Relaxed structures from a DFT study of interstitial H near the interface of SiO2 on Si(111)

They can include metastable forms and reference structures, such as a clean host or a free molecule. Learned potentials proposed many of the starting structures, and made any amorphous part.

A periodic cell (H7O85Si182, charge -1), relaxed in r2SCAN:
274
Lattice="11.5491 0 0 0 13.3358 0 -0.2515 0.7446 30.4363" pbc="T T T"
Si 1.682 3.616 0.356
Si 7.596 0.224 0.648
Si 9.516 3.605 0.556
Si 11.414 0.303 0.702
Si 3.768 0.403 0.738
Si 1.815 10.292 0.736
Si 9.538 10.256 0.68
Si 5.579 10.354 0.713
Si 5.593 3.601 0.781
Si 0.04 6.938 0.779
Si 3.704 6.934 0.781
Si 7.594 6.856 0.869
Si 7.584 2.497 1.363
Si 11.436 2.533 1.436
Si 7.551 9.17 1.374
Si 1.835 12.541 1.426
Si 9.604 5.809 1.46
Si 3.721 9.166 1.522
Si 11.449 9.166 1.511
Si 9.518 12.48 1.468
Si 5.651 12.55 1.504
Si 3.616 2.593 1.555
Si 1.862 5.713 1.556
Si 5.627 5.814 1.577
Si 7.616 2.486 3.757
Si 11.456 2.499 3.803
Si 9.575 5.808 3.822
Si 7.593 9.168 3.769
Si 1.83 12.518 3.801
Si 9.528 12.491 3.825
Si 3.748 2.51 3.878
Si 1.864 5.81 3.887
Si 5.662 5.824 3.907
Si 3.751 9.169 3.869
Si 11.455 9.165 3.857
Si 5.676 12.52 3.855
Si 1.821 1.389 4.632
Si 5.688 1.405 4.622
Si 9.53 1.388 4.592
Si 7.625 4.708 4.587
Si 11.477 4.703 4.645
Si 1.828 8.041 4.637
Si 9.515 8.046 4.593
Si 5.686 8.063 4.63
Si 3.743 11.402 4.627
Si 7.6 11.379 4.604
Si 11.46 11.395 4.612
Si 3.759 4.705 4.706
Si 1.827 1.373 6.994
Si 5.701 1.383 6.978
Si 9.532 1.379 6.958
Si 3.771 4.708 7.035
Si 7.628 4.714 6.951
Si 11.47 4.709 6.992
Si 1.84 8.05 6.983
Si 9.531 8.047 6.967
Si 5.696 8.059 6.987
Si 3.757 11.393 6.99
Si 7.615 11.374 6.966
Si 11.461 11.388 6.97
Si 3.767 0.279 7.782
Si 7.616 0.258 7.757
Si 11.444 0.265 7.777
Si 1.836 3.595 7.786
Si 5.714 3.603 7.765
Si 9.538 3.6 7.753
Si 3.767 6.942 7.771
Si 7.611 6.933 7.771
Si 11.463 6.939 7.762
Si 1.827 10.269 7.763
Si 5.687 10.28 7.772
Si 9.54 10.27 7.765
Si 7.621 0.251 10.114
Si 11.446 0.255 10.139
Si 1.846 3.597 10.134
Si 5.728 3.6 10.111
Si 9.546 3.603 10.103
Si -0.068 6.939 10.122
Si 3.776 6.934 10.12
Si 7.618 6.936 10.14
Si 1.827 10.255 10.115
Si 5.698 10.276 10.131
Si 9.549 10.271 10.133
Si 3.774 0.273 10.151
Si 3.795 2.52 10.898
Si 7.641 2.469 10.895
Si 11.455 2.488 10.895
Si 1.858 5.819 10.919
Si 5.687 5.81 10.919
Si 9.558 5.828 10.891
Si 3.762 9.159 10.885
Si 7.626 9.168 10.923
Si 1.832 12.471 10.892
Si 5.702 12.49 10.941
Si 11.457 9.147 10.95
Si 9.519 12.485 10.959
Si -0.081 2.487 13.239
Si 3.816 2.543 13.247
Si 7.662 2.462 13.244
Si 9.582 5.828 13.239
Si 3.764 9.155 13.227
Si 1.83 12.449 13.239
Si 1.878 5.816 13.283
Si 5.686 5.798 13.282
Si -0.098 9.134 13.329
Si 7.638 9.169 13.287
Si 5.708 12.487 13.31
Si 9.502 12.488 13.338
Si 1.885 1.373 13.861
Si 7.662 4.696 13.949
Si 5.715 1.404 14.035
Si -0.053 4.703 14.039
Si 5.695 8.045 13.965
Si 3.767 11.36 14.036
Si 9.573 1.387 14.126
Si 1.867 8.036 14.064
Si 9.511 8.01 14.133
Si 11.428 11.373 14.077
Si 3.768 4.728 14.2
Si 7.591 11.354 14.206
Si 1.931 1.345 16.146
Si 7.694 4.659 16.264
Si 5.696 8.042 16.284
Si 5.718 1.414 16.38
Si -0.013 4.712 16.39
Si 1.888 8.037 16.421
Si 3.745 11.344 16.384
Si 11.378 11.36 16.438
Si 9.611 1.408 16.519
Si 9.481 7.938 16.526
Si 7.56 11.329 16.637
Si 3.774 4.732 16.654
Si 3.803 13.583 17.049
Si 1.772 10.275 17.109
Si 0.07 13.618 17.087
Si 1.816 3.446 17.182
Si 5.805 3.643 17.182
Si 9.619 3.68 17.249
Si 7.453 6.791 17.176
Si -0.034 6.93 17.185
Si 7.614 13.648 17.183
Si 3.856 7.051 17.332
Si 9.504 10.145 17.323
Si 5.561 10.156 17.297
H 3.755 13.616 18.529
O 6.927 6.474 18.736
O 1.655 10.313 18.743
O 0.539 13.78 18.673
O 7.437 0.553 18.81
O 1.528 2.983 18.761
O 6.15 3.88 18.791
O 9.733 3.915 18.89
O 4.14 7.444 18.939
O 5.244 9.855 18.913
O 9.591 9.877 18.968
Si 0.163 6.838 19.517
Si 1.199 1.618 19.578
Si 6.573 5.179 19.677
H 1.199 5.852 19.905
Si 4.539 8.732 19.881
O 10.244 6.295 20.049
O 8.031 11.649 19.988
O 0.6 8.298 20.138
Si 8.043 13.25 20.148
Si 9.532 4.833 20.223
Si 1.615 9.574 20.17
O 2.537 1.069 20.297
Si 8.927 10.358 20.363
O 9.534 13.798 20.387
O 7.94 4.907 20.496
O 3.14 9.197 20.548
O 5.324 5.391 20.697
O 0.132 1.9 20.752
O 7.984 9.254 21.065
O 5.532 8.503 21.162
O 1.119 10.671 21.237
O 10.055 10.733 21.436
O 7.167 13.643 21.407
Si 10.635 0.901 21.478
O 10.183 4.17 21.522
O 4.774 1.354 21.559
Si 3.176 1.437 21.728
Si -0.12 11.293 22.048
O -0.162 12.907 21.995
Si 6.71 9.193 22.066
O 2.745 2.942 22.155
Si 5.205 5.532 22.308
Si 6.059 0.867 22.394
O 1.389 6.823 22.64
O 6.301 10.675 22.588
O 10.015 1.806 22.678
O 6.646 6.132 22.706
O 3.947 6.455 22.779
Si 10.457 3.368 22.884
O 2.646 13.755 22.88
H 0.622 7.247 23.03
O 5.141 4.123 23.099
O 6.722 2.071 23.227
O 0.451 3.422 23.262
O 5.611 13.046 23.404
Si 2.015 3.376 23.544
O 7.099 8.449 23.474
Si 2.567 6.338 23.647
O 0.005 10.803 23.567
Si 6.047 11.585 23.904
Si 7.025 6.933 24.044
Si 6.071 3.255 24.096
O 9.722 4.082 24.112
O 2.482 4.796 24.087
Si 2.267 0.692 24.447
O 2.366 2.284 24.681
O 8.425 6.364 24.66
O 0.742 13.605 24.714
O 7.256 4.072 24.8
O 4.821 11.045 24.796
H 9.868 13.004 24.826
O 2.305 10.855 24.946
O 7.352 11.71 24.861
Si 0.726 10.55 24.983
Si 8.668 4.795 25.079
O 5.798 6.677 25.091
O 2.399 7.125 25.059
O 5.141 2.664 25.272
O 0.599 8.986 25.315
O 3.301 13.225 25.389
Si 3.548 11.637 25.599
Si 11.084 13.023 25.636
Si 1.493 7.92 26.14
O 0.024 11.523 26.061
Si 7.551 11.958 26.455
O 9.142 4.652 26.615
Si 5.712 6.209 26.652
Si 5.078 3.112 26.831
O 7.542 13.526 26.82
O 5.645 4.625 26.909
O 8.952 11.28 26.894
O 10.833 13.92 26.942
O 0.375 7.116 27.016
O 7.09 6.797 27.221
O 2.505 8.596 27.207
O 3.766 11.401 27.184
O 4.389 6.79 27.337
O 6.367 11.252 27.268
O 3.594 3.018 27.402
O 5.959 2.105 27.716
O 8.521 2.396 27.756
O 10.974 3.105 27.782
O 10.621 9.348 27.767
Si 7.346 1.334 27.949
O 1.533 1.524 27.862
Si 9.465 3.687 27.886
Si -0.066 1.58 28.031
Si 5.029 10.822 28.027
Si 10.934 7.783 28.128
Si 3.775 8.078 28.075
O 4.918 9.213 28.076
O 8.048 9.156 28.104
Si 9.282 10.215 28.064
O 9.51 7.013 28.182
Si 7.986 7.552 28.302
Si 2.713 2.372 28.586
O 9.219 4.391 29.322
O 7.358 0.725 29.441
O 11.035 1.057 29.49
O 3.56 1.335 29.518
O 2.094 3.555 29.46
O 9.388 11.01 29.461
O 5.078 11.367 29.532
O 0.054 7.732 29.582
O 3.348 7.687 29.565
H 5.278 4.432 29.726
O 7.261 7.26 29.694
H 1.574 10.977 29.679
H 0.519 5.134 29.853

A periodic cell (H7O85Si182, net moment 1 μB), relaxed in r2SCAN:
274
Lattice="11.5491 0 0 0 13.3358 0 -0.2515 0.7446 30.4363" pbc="T T T"
Si 9.522 3.618 0.545
Si 7.577 0.195 0.634
Si 11.388 0.283 0.649
Si 3.745 0.376 0.746
Si 1.942 3.451 0.721
Si 0.012 6.888 0.72
Si 3.74 6.927 0.724
Si 1.831 10.236 0.667
Si 5.595 10.334 0.677
Si 9.572 10.256 0.654
Si 5.645 3.584 0.805
Si 7.599 6.845 0.83
Si 7.577 9.162 1.331
Si 1.798 12.492 1.321
Si 7.624 2.456 1.378
Si 11.443 2.503 1.417
Si 1.882 5.714 1.475
Si 9.592 5.799 1.469
Si 3.741 9.148 1.502
Si 11.473 9.125 1.468
Si 5.642 12.518 1.501
Si 9.511 12.468 1.459
Si 5.643 5.806 1.565
Si 3.789 2.483 1.745
H 3.312 13.38 3.161
Si 7.623 9.167 3.736
Si 1.993 12.579 3.706
Si 7.628 2.467 3.771
Si 11.447 2.506 3.799
Si 1.87 5.774 3.838
Si 9.581 5.809 3.825
Si 3.775 9.129 3.849
Si 11.487 9.153 3.82
Si 9.572 12.488 3.812
Si 5.691 5.825 3.897
Si 5.708 12.484 3.857
Si 3.776 2.509 4.037
Si 9.542 1.373 4.597
Si 7.64 4.694 4.587
Si 11.483 4.703 4.636
Si 1.846 8.011 4.601
Si 5.723 8.058 4.617
Si 9.538 8.051 4.58
Si 3.796 11.34 4.642
Si 7.649 11.369 4.594
Si 11.51 11.386 4.583
Si 1.798 1.409 4.669
Si 5.722 1.362 4.661
Si 3.784 4.737 4.719
Si 7.64 4.707 6.95
Si 11.489 11.38 6.946
Si 1.826 1.363 7.021
Si 5.727 1.365 7.006
Si 9.551 1.371 6.962
Si 3.782 4.718 7.046
Si 11.484 4.703 6.986
Si 1.855 8.028 6.957
Si 9.549 8.044 6.954
Si 5.715 8.054 6.976
Si 3.773 11.371 6.997
Si 7.641 11.364 6.957
Si 9.551 3.594 7.748
Si 1.84 10.248 7.749
Si 7.641 0.242 7.766
Si 11.451 0.246 7.785
Si 3.779 0.264 7.779
Si 1.848 3.595 7.787
Si 5.725 3.597 7.761
Si 3.784 6.947 7.774
Si 7.629 6.929 7.762
Si 11.477 6.934 7.751
Si 5.713 10.271 7.768
Si 9.565 10.265 7.753
Si 3.781 0.265 10.148
Si 1.855 3.596 10.134
Si 5.735 3.597 10.106
Si 9.556 3.601 10.098
Si -0.057 6.936 10.113
Si 3.787 6.937 10.121
Si 7.63 6.934 10.131
Si 1.835 10.244 10.104
Si 5.713 10.271 10.127
Si 9.566 10.268 10.125
Si 7.636 13.579 10.119
Si 11.453 13.581 10.144
Si -0.086 2.483 10.889
Si 3.803 2.515 10.89
Si 7.65 2.466 10.887
Si 1.867 5.819 10.913
Si 5.697 5.809 10.911
Si 9.568 5.827 10.883
Si -0.083 9.142 10.946
Si 3.772 9.16 10.881
Si 7.641 9.165 10.915
Si 1.841 12.461 10.885
Si 5.711 12.485 10.934
Si 9.529 12.477 10.964
Si -0.078 2.486 13.233
Si 3.82 2.542 13.238
Si 7.668 2.463 13.236
Si 9.587 5.832 13.23
Si 3.768 9.157 13.222
Si 1.834 12.445 13.231
Si 1.882 5.818 13.277
Si 5.693 5.798 13.272
Si -0.094 9.133 13.324
Si 7.646 9.17 13.28
Si 5.712 12.486 13.303
Si 9.507 12.486 13.34
Si 1.889 1.371 13.849
Si 7.669 4.697 13.937
Si 5.72 1.403 14.024
Si -0.051 4.704 14.027
Si 5.7 8.047 13.953
Si 3.77 11.361 14.031
Si 9.575 1.387 14.122
Si 1.871 8.037 14.057
Si 9.516 8.012 14.131
Si -0.116 11.372 14.073
Si 3.773 4.729 14.187
Si 7.593 11.355 14.199
Si 1.93 1.349 16.134
Si 7.698 4.662 16.252
Si 5.695 8.047 16.27
Si 5.717 1.415 16.367
Si -0.018 4.717 16.377
Si 1.885 8.041 16.413
Si 3.741 11.348 16.379
Si 11.377 11.365 16.432
Si 9.606 1.411 16.517
Si 9.48 7.947 16.526
Si 3.775 4.736 16.636
Si 7.552 11.335 16.627
Si 3.801 13.588 17.039
Si 1.768 10.279 17.105
Si 0.068 13.625 17.075
Si 1.814 3.456 17.158
Si 5.805 3.644 17.16
Si 9.618 3.683 17.246
Si 7.451 6.795 17.16
Si -0.037 6.933 17.176
Si 7.608 13.651 17.182
Si 3.854 7.053 17.314
Si 5.557 10.159 17.286
Si 9.496 10.161 17.315
H 3.757 13.623 18.519
O 0.539 0.459 18.658
O 1.519 3.004 18.737
O 6.919 6.475 18.715
O 1.65 10.317 18.739
O 7.419 0.552 18.807
O 6.154 3.875 18.767
O 9.733 3.915 18.887
O 4.134 7.444 18.92
O 5.238 9.855 18.9
O 9.569 9.928 18.962
Si 0.161 6.834 19.507
Si 1.192 1.642 19.556
Si 6.565 5.178 19.652
H 1.199 5.848 19.889
Si 4.533 8.729 19.864
O 10.242 6.293 20.042
O 7.988 11.672 20.043
O 0.594 8.296 20.122
Si 9.522 4.835 20.218
Si 1.61 9.57 20.163
Si 8.03 13.278 20.157
O 2.537 1.101 20.27
Si 8.907 10.383 20.367
O 9.537 13.802 20.357
O 7.928 4.91 20.477
O 3.136 9.192 20.537
O 0.124 1.926 20.729
O 5.303 5.386 20.657
O 5.529 8.493 21.142
O 7.984 9.252 21.052
O 1.113 10.658 21.239
Si 10.637 0.911 21.447
O 10.044 10.75 21.432
O 7.194 13.749 21.422
O 4.773 1.398 21.534
O 10.152 4.182 21.535
Si 3.175 1.471 21.698
Si 6.706 9.18 22.046
Si -0.124 11.309 22.028
O -0.145 12.921 21.95
O 2.723 2.967 22.141
Si 5.18 5.53 22.265
Si 6.03 0.881 22.394
O 1.365 6.798 22.591
O 6.3 10.656 22.579
O 10.013 1.799 22.659
O 6.626 6.124 22.66
O 3.924 6.456 22.738
O 2.661 13.777 22.847
Si 10.438 3.362 22.882
H 0.574 7.191 22.966
O 5.114 4.12 23.055
O 6.62 2.029 23.348
O 0.431 3.437 23.265
O 5.559 13.006 23.328
Si 1.998 3.393 23.534
O 7.087 8.434 23.455
Si 2.546 6.345 23.607
O -0.014 10.852 23.561
Si 6.032 11.578 23.877
Si 7.008 6.914 24.001
Si 5.992 3.285 24.12
O 9.695 4.04 24.132
O 2.466 4.812 24.085
Si 2.274 0.705 24.407
O 8.409 6.353 24.619
O 2.355 2.294 24.666
O 0.749 13.603 24.657
O 7.212 4.083 24.783
O 4.816 11.041 24.791
O 7.333 11.75 24.841
H 9.858 13.068 24.844
O 2.292 10.871 24.935
O 5.776 6.628 25.039
O 2.374 7.167 25.002
Si 0.709 10.588 24.969
Si 8.63 4.788 25.055
O 5.026 2.84 25.334
O 0.563 9.026 25.301
O 3.301 13.239 25.362
Si 3.541 11.651 25.576
Si 11.102 13.067 25.61
Si 1.467 7.945 26.089
O 0.017 11.565 26.056
Si 7.538 11.98 26.435
O 9.057 4.679 26.611
Si 5.716 6.267 26.624
O 7.518 13.549 26.819
O 10.924 0.664 26.905
Si 5.072 3.246 26.9
O 8.94 11.299 26.881
O 5.779 4.703 27.01
O 0.346 7.125 26.952
O 7.028 7.025 27.144
O 2.468 8.606 27.181
O 6.362 11.258 27.248
O 3.755 11.425 27.167
O 4.348 6.798 27.265
O 3.605 3.31 27.548
O 5.898 2.124 27.705
O 8.466 2.426 27.799
O 10.917 3.182 27.767
O 10.629 9.37 27.785
Si 7.29 1.354 27.943
O 1.537 1.764 27.929
Si 9.399 3.728 27.877
Si -0.067 1.681 28.012
Si 3.754 8.086 28.017
O 4.898 9.22 28.032
Si 5.018 10.829 27.993
O 9.463 7.049 28.075
Si 10.904 7.781 28.063
Si 9.307 10.272 28.074
O 8.065 9.237 28.237
Si 7.964 7.624 28.279
Si 2.677 2.634 28.674
O 9.206 4.447 29.321
O 7.297 0.725 29.43
O 11.003 1.108 29.445
O 9.466 11.109 29.444
O 0.007 7.602 29.523
O 3.359 7.682 29.518
O 5.067 11.361 29.507
O 3.531 1.593 29.588
O 1.98 3.817 29.561
H 1.611 10.89 29.613
O 7.269 7.214 29.662
H 5.23 4.35 29.76

A periodic cell (H7O85Si182, net moment 1 μB), relaxed in r2SCAN:
274
Lattice="11.5491 0 0 0 13.3358 0 -0.2515 0.7446 30.4363" pbc="T T T"
Si 1.415 3.764 0.209
Si 7.582 0.208 0.639
Si 9.469 3.612 0.558
Si 11.398 0.273 0.679
Si 3.74 6.935 0.736
Si 1.82 10.278 0.718
Si 9.555 10.255 0.668
Si 5.578 10.353 0.692
Si 3.74 0.393 0.758
Si 5.608 3.616 0.788
Si 0.04 6.929 0.759
Si 7.605 6.863 0.848
Si 7.575 2.467 1.389
Si 11.397 2.499 1.419
Si 7.561 9.177 1.356
Si 1.817 12.524 1.426
Si 1.907 5.706 1.512
Si 9.608 5.807 1.463
Si 3.727 9.16 1.51
Si 11.463 9.155 1.516
Si 5.644 12.545 1.516
Si 9.507 12.467 1.478
Si 5.647 5.824 1.578
Si 3.767 2.52 1.7
Si 7.622 2.473 3.777
Si 11.469 2.494 3.796
Si 9.577 5.803 3.823
Si 7.603 9.16 3.757
Si 1.833 12.501 3.804
Si 9.532 12.478 3.832
Si 1.868 5.764 3.862
Si 5.672 5.819 3.909
Si 11.463 9.149 3.858
Si 3.76 9.152 3.858
Si 5.679 12.502 3.865
Si 3.771 2.49 3.993
Si 1.817 1.366 4.65
Si 9.544 1.374 4.593
Si 7.632 4.699 4.593
Si 11.475 4.691 4.642
Si 1.839 8.012 4.612
Si 9.52 8.038 4.595
Si 5.697 8.057 4.629
Si 3.745 11.383 4.629
Si 7.606 11.364 4.609
Si 11.464 11.38 4.617
Si 5.722 1.372 4.668
Si 3.773 4.708 4.73
Si 1.827 1.358 7.01
Si 5.715 1.363 7.015
Si 9.545 1.369 6.962
Si 7.634 4.704 6.957
Si 11.478 4.697 6.993
Si 1.848 8.024 6.967
Si 9.536 8.036 6.969
Si 5.703 8.05 6.988
Si 3.76 11.376 6.992
Si 7.621 11.36 6.971
Si 11.465 11.374 6.974
Si 3.777 4.705 7.056
Si 7.634 0.241 7.771
Si 11.448 0.248 7.789
Si 3.77 0.261 7.789
Si 1.841 3.584 7.792
Si 5.722 3.592 7.773
Si 9.545 3.59 7.755
Si 3.775 6.937 7.78
Si 7.617 6.924 7.774
Si 11.469 6.927 7.759
Si 1.83 10.246 7.755
Si 5.692 10.269 7.776
Si 9.545 10.257 7.77
Si 1.849 3.587 10.14
Si 5.732 3.59 10.118
Si 9.551 3.594 10.106
Si -0.063 6.928 10.122
Si 3.78 6.927 10.128
Si 7.622 6.927 10.143
Si 1.83 10.238 10.111
Si 5.702 10.265 10.135
Si 9.553 10.26 10.138
Si 7.631 13.574 10.125
Si 11.449 13.578 10.149
Si 3.776 0.259 10.157
Si -0.091 2.477 10.898
Si 3.798 2.508 10.899
Si 7.646 2.459 10.898
Si 1.861 5.81 10.921
Si 5.691 5.801 10.923
Si 9.562 5.82 10.891
Si 3.764 9.15 10.889
Si 7.63 9.158 10.926
Si 1.835 12.454 10.892
Si 5.706 12.479 10.943
Si -0.089 9.135 10.952
Si 9.525 12.471 10.97
Si -0.08 2.478 13.242
Si 3.818 2.533 13.247
Si 7.666 2.453 13.247
Si 9.584 5.822 13.239
Si 3.764 9.147 13.23
Si 1.832 12.436 13.239
Si 1.879 5.808 13.285
Si 5.69 5.789 13.284
Si -0.097 9.124 13.331
Si 7.64 9.161 13.29
Si 5.71 12.478 13.312
Si 9.505 12.478 13.347
Si 1.887 1.362 13.857
Si 7.666 4.687 13.948
Si 5.718 1.395 14.034
Si -0.053 4.695 14.037
Si 5.696 8.037 13.964
Si 3.768 11.351 14.038
Si 9.575 1.378 14.13
Si 1.868 8.027 14.066
Si 9.512 8.002 14.137
Si 11.431 11.363 14.081
Si 3.77 4.719 14.197
Si 7.592 11.346 14.208
Si 1.932 1.338 16.142
Si 7.698 4.651 16.263
Si 5.695 8.035 16.282
Si 5.718 1.405 16.377
Si -0.016 4.706 16.387
Si 1.886 8.029 16.422
Si 3.744 11.336 16.387
Si 11.38 11.354 16.44
Si 9.611 1.4 16.524
Si 9.48 7.934 16.532
Si 3.776 4.725 16.647
Si 7.556 11.323 16.637
Si 3.803 13.576 17.047
Si 1.771 10.267 17.114
Si 0.073 13.613 17.086
Si 1.816 3.444 17.169
Si 5.805 3.634 17.173
Si 7.452 6.783 17.173
Si -0.037 6.922 17.184
Si 7.612 13.641 17.187
Si 9.62 3.671 17.254
Si 3.855 7.042 17.326
Si 5.56 10.148 17.296
Si 9.502 10.146 17.321
H 3.756 13.61 18.526
O 1.525 2.989 18.748
O 6.922 6.465 18.729
O 1.654 10.305 18.748
O 0.548 13.78 18.668
O 7.43 0.545 18.812
O 6.149 3.868 18.782
O 9.737 3.902 18.894
O 4.138 7.431 18.932
O 5.242 9.843 18.911
O 9.584 9.901 18.967
Si 0.163 6.823 19.515
Si 1.202 1.625 19.568
Si 6.569 5.167 19.667
H 1.2 5.836 19.898
Si 4.538 8.717 19.876
O 8.008 11.655 20.026
O 10.245 6.282 20.051
O 0.599 8.283 20.133
Si 9.528 4.822 20.225
Si 1.615 9.558 20.172
Si 8.043 13.259 20.156
O 2.548 1.088 20.282
Si 8.919 10.365 20.367
O 9.547 13.788 20.366
O 7.934 4.895 20.488
O 3.141 9.181 20.547
O 0.136 1.906 20.742
O 5.315 5.377 20.683
O 7.988 9.243 21.055
O 5.535 8.482 21.154
O 1.119 10.646 21.249
O 10.05 10.734 21.439
O 7.199 13.706 21.422
Si 10.645 0.895 21.459
O 4.787 1.381 21.547
O 10.164 4.168 21.538
Si 3.189 1.458 21.71
Si -0.119 11.291 22.04
O -0.143 12.904 21.969
O 2.744 2.956 22.149
Si 6.713 9.173 22.053
Si 5.199 5.522 22.291
Si 6.053 0.871 22.397
O 1.39 6.811 22.611
O 6.301 10.651 22.583
O 10.021 1.787 22.668
O 6.646 6.114 22.683
O 3.946 6.449 22.769
Si 10.453 3.349 22.886
O 2.67 13.767 22.861
H 0.601 7.208 22.987
O 5.133 4.115 23.088
O 6.674 2.038 23.31
O 0.447 3.418 23.264
O 5.586 13.015 23.357
Si 2.013 3.382 23.539
O 7.107 8.43 23.461
Si 2.563 6.339 23.629
O -0.009 10.827 23.571
Si 6.04 11.571 23.884
Si 7.034 6.912 24.017
Si 6.036 3.266 24.12
O 9.717 4.034 24.136
O 2.473 4.802 24.091
Si 2.283 0.699 24.421
O 8.435 6.346 24.634
O 2.372 2.288 24.675
O 0.756 13.604 24.676
O 7.241 4.072 24.804
O 4.822 11.038 24.795
O 7.344 11.721 24.847
H 9.867 13.052 24.843
O 2.3 10.864 24.942
O 2.388 7.143 25.034
Si 0.718 10.572 24.98
Si 8.66 4.78 25.07
O 5.808 6.643 25.066
O 5.086 2.76 25.323
O 0.584 9.01 25.32
O 3.307 13.231 25.377
Si 3.548 11.643 25.586
Si 11.105 13.056 25.618
Si 1.489 7.937 26.117
O 0.025 11.555 26.062
Si 7.542 11.965 26.438
O 9.109 4.665 26.621
Si 5.743 6.24 26.64
O 7.515 13.533 26.814
Si 5.091 3.188 26.882
O 8.947 11.301 26.891
O 10.906 13.985 26.915
O 5.743 4.667 26.986
O 0.379 7.131 27.007
O 7.092 6.918 27.179
O 2.506 8.606 27.189
O 3.763 11.411 27.176
O 4.395 6.801 27.298
O 6.37 11.246 27.259
O 3.615 3.187 27.507
O 5.929 2.112 27.732
O 8.499 2.395 27.754
O 10.936 3.152 27.845
O 10.629 9.374 27.759
Si 7.318 1.336 27.943
O 1.535 1.696 27.945
Si 9.412 3.705 27.893
Si -0.068 1.634 28.042
Si 3.78 8.083 28.04
Si 5.026 10.831 28.012
Si 10.936 7.807 28.107
O 4.917 9.222 28.08
Si 9.302 10.255 28.068
O 9.512 7.039 28.172
O 8.068 9.203 28.186
Si 7.993 7.593 28.301
Si 2.726 2.515 28.661
O 9.141 4.404 29.332
O 7.342 0.722 29.436
O 11.024 1.035 29.472
O 3.358 7.668 29.532
O 9.445 11.065 29.457
O 5.074 11.384 29.519
O 3.555 1.446 29.566
O 2.166 3.699 29.612
O 0.055 7.747 29.569
H 5.236 4.388 29.739
H 0.26 5.186 29.673
O 7.264 7.237 29.681
H 1.571 10.97 29.662
